Relaxed crystal structures

SrPt3 (R-3m), relaxed in r2SCAN:
{"group": "R-3m", "cell": {"a": 5.487, "c": 26.614}, "sites": [["Sr", "3a", 0, 0, 0], ["Sr", "6c", 0, 0, 0.1409], ["Pt", "3b", 0, 0, 0.5], ["Pt", "6c", 0, 0, 0.3318], ["Pt", "18h", 0.5008, 0.4992, 0.0827]]}

La3Pt9H (R3m), no spin, relaxed in r2SCAN:
{"group": "R3m", "cell": {"a": 5.485, "c": 27.249}, "sites": [["La", "3a", 0, 0, 0], ["La", "3a", 0, 0, 0.1362], ["La", "3a", 0, 0, 0.8614], ["Pt", "3a", 0, 0, 0.5024], ["Pt", "3a", 0, 0, 0.3358], ["Pt", "3a", 0, 0, 0.671], ["Pt", "9b", 0.5008, 0.4992, 0.0863], ["Pt", "9b", 0.5035, 0.4965, 0.9201], ["H", "3a", 0, 0, 0.2252]]}

LaPt3 (I41/amd), relaxed in r2SCAN:
{"group": "I4_1/amd", "origin": 2, "cell": {"a": 5.395, "c": 23.439}, "sites": [["La", "8e", 0, 0.25, 0.0547], ["Pt", "8d", 0, 0, 0.5], ["Pt", "16h", 0, -0.001, 0.1691]]}

BaPt3 (I41/amd), relaxed in r2SCAN:
{"group": "I4_1/amd", "origin": 2, "cell": {"a": 5.499, "c": 23.507}, "sites": [["Ba", "8e", 0, 0.25, 0.0497], ["Pt", "8d", 0, 0, 0.5], ["Pt", "16h", 0, 0.0011, 0.1676]]}

YPt3 (P63/mmc), relaxed in r2SCAN:
{"group": "P6_3/mmc", "cell": {"a": 5.802, "c": 9.487}, "sites": [["Y", "2a", 0, 0, 0], ["Y", "2c", "1/3", "2/3", 0.25], ["Pt", "6g", 0.5, 0, 0], ["Pt", "6h", 0.824, 0.648, 0.25]]}

YPt3 (P63/mmc), no spin, relaxed in r2SCAN:
{"group": "P6_3/mmc", "cell": {"a": 5.825, "c": 4.741}, "sites": [["Y", "2c", "1/3", "2/3", 0.25], ["Pt", "6h", 0.8401, 0.6802, 0.25]]}

GdPt3 (P63/mmc), relaxed in r2SCAN:
{"group": "P6_3/mmc", "cell": {"a": 5.838, "c": 9.535}, "sites": [["Gd", "2a", 0, 0, 0], ["Gd", "2c", "1/3", "2/3", 0.25], ["Pt", "6g", 0.5, 0, 0], ["Pt", "6h", 0.8233, 0.6466, 0.25]]}

YPt3 (R-3m), relaxed in r2SCAN:
{"group": "R-3m", "cell": {"a": 5.816, "c": 28.359}, "sites": [["Y", "6c", 0, 0, 0.1269], ["Y", "6c", 0, 0, 0.2905], ["Pt", "18h", 0.4914, 0.5086, 0.1241], ["Pt", "18h", 0.5014, 0.4986, 0.2924]]}

Gd2Pt6H (R3m), relaxed in r2SCAN:
{"group": "R3m", "cell": {"a": 5.891, "c": 14.37}, "sites": [["Gd", "3a", 0, 0, 0], ["Gd", "3a", 0, 0, 0.4981], ["Pt", "9b", 0.5006, 0.4994, -0.0015], ["Pt", "9b", 0.4921, 0.5079, 0.4986], ["H", "3a", 0, 0, 0.1711]]}
